Relaxed surfaces of LaCu3Ti4O12 (Im-3)

Miller indices refer to the conventional cell with roughly a = 7.5 Å. A slab's termination, or an adsorbate's site, needn't be the most stable one. Unless it was free, the lattice is the bulk crystal's, which may come from another functional.

A (100) slab (9 Cu, 3 La, 36 O and 12 Ti atoms, net moment 6 μB), relaxed in r2SCAN with the first 20 atoms held:
60
Lattice="7.4621 0 0 0 7.4621 0 0 0 25.4899" pbc="T T F"
O 3.731 1.495 11.551
O 3.731 5.967 11.551
O 1.343 0 11.703
O 6.119 0 11.703
Ti 1.866 1.866 12.073
Ti 5.597 1.866 12.073
Ti 1.866 5.597 12.073
Ti 5.597 5.597 12.073
O 2.388 3.731 12.444
O 5.074 3.731 12.444
O 0 2.236 12.596
O 0 5.226 12.596
La 0 0 13.939
Cu 3.731 0 13.939
O 2.236 1.343 13.939
O 5.226 1.343 13.939
Cu 0 3.731 13.939
Cu 3.731 3.731 13.939
O 2.236 6.119 13.939
O 5.226 6.119 13.939
O 0 5.433 7.745
O 0 2.016 7.753
O 2.204 3.722 8.067
O 5.258 3.722 8.067
Ti 1.713 1.903 8.44
Ti 5.75 1.903 8.44
Ti 1.71 5.554 8.437
Ti 5.752 5.554 8.437
O 3.731 1.539 8.695
O 3.731 5.909 8.685
O 1.48 7.456 8.817
O 5.982 7.456 8.817
Cu 3.731 7.454 10.03
La 3.731 3.731 10.08
O 1.457 2.377 10.217
O 6.005 2.377 10.217
Cu 0 3.728 10.248
O 1.456 5.077 10.208
O 6.006 5.077 10.208
Cu 0 7.459 10.174
O 0 2.259 15.228
O 0 5.2 15.293
O 2.384 3.736 15.404
O 5.078 3.736 15.404
Ti 1.858 1.996 15.791
Ti 5.604 1.996 15.791
Ti 1.768 5.598 15.98
Ti 5.694 5.598 15.98
O 1.363 7.458 16.18
O 6.099 7.458 16.18
O 3.731 1.78 16.472
O 3.731 5.69 16.461
Cu 3.731 0.002 16.79
Cu 0 0.837 17.361
O 1.377 2.314 17.619
O 6.085 2.314 17.619
Cu 0 3.717 17.719
La 3.731 3.753 17.729
O 1.513 4.952 17.665
O 5.949 4.952 17.665

A (211) slab (12 Cu, 4 La, 48 O and 16 Ti atoms, net moment 8 μB), relaxed in r2SCAN with the first 29 atoms held:
80
Lattice="6.4624 0 0 0 10.553 0 0 0 27.461" pbc="T T F"
O 0.088 0.95 11.599
O 5.947 3.695 11.839
O 0.516 6.226 12.204
O 2.67 8.022 12.511
O 0.088 8.972 12.692
La 2.154 0 12.876
Ti 5.385 0 12.876
Cu 2.154 5.277 12.876
Ti 5.385 5.277 12.876
O 4.221 1.581 13.06
O 1.639 2.531 13.241
O 3.793 4.327 13.548
O 4.824 6.858 13.913
O 4.221 9.603 14.154
O 0.088 0.631 14.337
Cu 0 2.638 14.399
Ti 3.231 2.638 14.399
Cu 0 7.915 14.399
Ti 3.231 7.915 14.399
O 6.375 4.645 14.461
O 2.242 6.226 14.645
O 1.639 8.972 14.886
O 2.67 0.95 15.25
O 4.824 2.745 15.558
O 2.242 3.695 15.739
Ti 1.077 0 15.922
Cu 4.308 0 15.922
Ti 1.077 5.277 15.922
La 4.308 5.277 15.922
O 5.986 2.908 7.789
O 0.271 7.091 7.805
Cu 1.183 2.161 8.064
O 2.814 1.319 8.244
Cu 1.806 8.113 8.337
O 0.017 9.59 8.302
Ti 4.437 2.364 8.515
O 2.083 4.582 8.491
Ti 5.405 8.15 8.51
O 4.383 6.305 8.639
O 3.541 9.038 8.592
La 6.431 5.191 9.275
O 4.934 0.934 9.482
Ti 3.162 5.374 9.648
Ti 3.196 10.531 9.667
O 4.332 3.707 9.757
Cu 0.105 0.049 9.898
O 1.938 6.873 9.989
O 5.867 7.869 10.309
O 1.683 9.65 10.493
O 2.615 1.64 10.912
O 2.002 4.33 11.144
Cu 4.286 2.668 11.431
O 4.353 5.946 11.404
Ti 1.05 7.813 11.37
Cu 4.27 7.903 11.409
O 4.2 9.903 11.404
Ti 1.171 2.737 11.51
O 6.378 6.861 16.116
O 3.811 7.819 16.298
O 5.973 9.63 16.637
O 0.657 1.523 17.098
O 6.368 4.353 17.187
O 2.31 5.909 17.326
Cu 2.173 7.852 17.384
Cu 2.211 2.615 17.475
O 2.081 9.795 17.476
O 4.375 1.008 17.644
Ti 5.504 7.936 17.594
Ti 5.513 2.718 17.691
O 3.722 3.664 18.119
O 0.605 7.896 18.523
O 4.748 6.326 18.552
Ti 3.406 10.36 18.637
Ti 3.153 5.274 18.873
O 4.7 9.12 18.991
La 0.243 0.103 19.102
Cu 0.119 5.924 19.198
O 5.973 2.302 19.312
O 2.379 0.336 19.943
O 1.788 5.414 19.929

A (110) slab (6 Cu, 2 La, 24 O and 8 Ti atoms, net moment 4 μB), relaxed in r2SCAN with the first 16 atoms held:
40
Lattice="6.4624 0 0 -2.1541 6.0928 0 0 0 25.5616" pbc="T T F"
O 2.67 2.682 11.301
Ti 1.077 1.523 11.408
Cu 4.308 1.523 11.408
Cu 0 4.57 11.408
Ti 3.231 4.57 11.408
O 5.947 0.365 11.515
O 2.067 0.184 12.465
O 4.824 4.083 12.465
O 0.516 2.374 13.097
O 2.242 4.815 13.097
O 4.396 1.461 13.415
La 0 0 14.046
Ti 3.231 0 14.046
Ti -1.077 3.046 14.046
Cu 2.154 3.046 14.046
O -0.088 4.631 14.678
O -0.009 1.9 7.915
O 2.514 5.468 7.915
O -0.031 4.592 8.207
Cu 6.351 0.079 8.7
O 3.894 1.816 8.683
La 2.017 3.143 8.678
Ti -1.035 3.064 8.839
Ti 1.075 6.047 8.839
O 1.548 0.775 9.662
O 4.093 4.375 9.662
O 0.001 2.9 10.381
O 1.574 5.125 10.381
O 2.052 1.311 14.965
O 3.756 3.721 14.965
O -0.522 2.025 15.597
O 2.225 5.91 15.597
Cu 4.383 1.471 16.643
Ti 1.332 1.524 16.68
Ti 3.316 4.329 16.68
Cu -0.066 4.616 16.722
O -1.728 5.791 16.725
O 1.537 3.483 16.96
O 2.74 0.934 17.51
O 4.341 3.198 17.51

A (301) slab (15 Cu, 5 La, 60 O and 20 Ti atoms, net moment 10 μB), relaxed in r2SCAN with the first 40 atoms held:
100
Lattice="7.4621 0 0 3.7311 11.7986 0 0 0 27.6251" pbc="T T F"
Ti 1.866 0 11.784
Ti 5.597 0 11.784
Cu 3.731 5.899 11.784
Cu 7.462 5.899 11.784
O 7.462 0.186 12.397
O 5.967 8.165 12.539
O 8.957 8.165 12.539
O 3.731 4.056 12.586
O 2.388 1.653 12.726
O 5.074 1.653 12.726
Ti 1.866 3.54 12.964
Ti 5.597 3.54 12.964
La 3.731 9.439 12.964
Cu 7.462 9.439 12.964
O 6.119 5.427 13.202
O 8.805 5.427 13.202
O 7.462 3.023 13.342
O 5.967 10.713 13.389
O 8.957 10.713 13.389
O 3.731 6.893 13.531
Cu 3.731 1.18 14.144
Cu 7.462 1.18 14.144
Ti 5.597 7.079 14.144
Ti 9.328 7.079 14.144
O 7.462 7.266 14.757
O 2.236 3.445 14.899
O 5.226 3.445 14.899
O 3.731 11.136 14.946
O 5.074 8.732 15.086
O 9.85 8.732 15.086
Cu 3.731 4.719 15.324
La 7.462 4.719 15.324
Ti 5.597 10.619 15.324
Ti 9.328 10.619 15.324
O 2.388 0.707 15.562
O 5.074 0.707 15.562
O 2.236 5.994 15.749
O 5.226 5.994 15.749
O 7.462 10.102 15.702
O 7.462 2.173 15.891
O 7.462 0.945 7.77
O 2.208 5.927 7.893
O 5.254 5.927 7.893
Cu 3.731 7.107 8.232
La 7.462 7.117 8.235
O 3.731 0.563 8.357
Ti 1.777 1.262 8.378
Ti 5.685 1.262 8.378
O 2.188 2.964 8.445
O 5.274 2.964 8.445
O 5.114 8.414 8.726
O 9.81 8.414 8.726
O 7.462 4.762 8.806
Ti 1.862 4.803 9.25
Ti 5.6 4.803 9.25
Cu 7.462 10.66 9.303
Cu 3.731 9.807 9.435
O 3.731 4.87 9.981
O 7.462 8.835 9.982
O 1.473 1.093 10.144
O 5.989 1.093 10.144
O 6.149 6.421 10.367
O 8.775 6.421 10.367
Ti 5.601 8.252 10.55
Ti 9.323 8.252 10.55
La 3.731 2.455 10.638
Cu 7.462 2.449 10.654
O 5.126 10.174 10.879
O 9.798 10.174 10.879
O 3.731 7.741 11.02
O 1.519 3.647 11.055
O 5.944 3.647 11.055
O 7.462 11.729 11.192
Ti 1.9 2.249 16.483
Ti 5.562 2.249 16.483
Cu 3.731 8.314 16.493
Cu 7.462 8.304 16.631
O 3.731 2.289 17.181
O 5.154 10.618 17.256
O 9.771 10.618 17.256
O 1.395 4.085 17.502
O 6.067 4.085 17.502
O 7.462 6.402 17.475
Ti 1.953 6.051 17.573
Ti 5.509 6.051 17.573
O 5.203 7.827 17.696
O 9.721 7.827 17.696
Cu 7.462 0.098 17.757
Cu 3.731 3.934 17.945
O 1.344 1.459 18.102
O 6.118 1.459 18.102
Cu 7.462 2.954 18.244
O 3.731 5.699 18.344
O 7.462 9.233 18.319
La 3.731 0.063 18.354
Ti 5.436 9.56 18.822
Ti 9.489 9.56 18.822
O 3.731 9.272 19.454
O 5.989 10.875 19.798
O 8.935 10.875 19.798
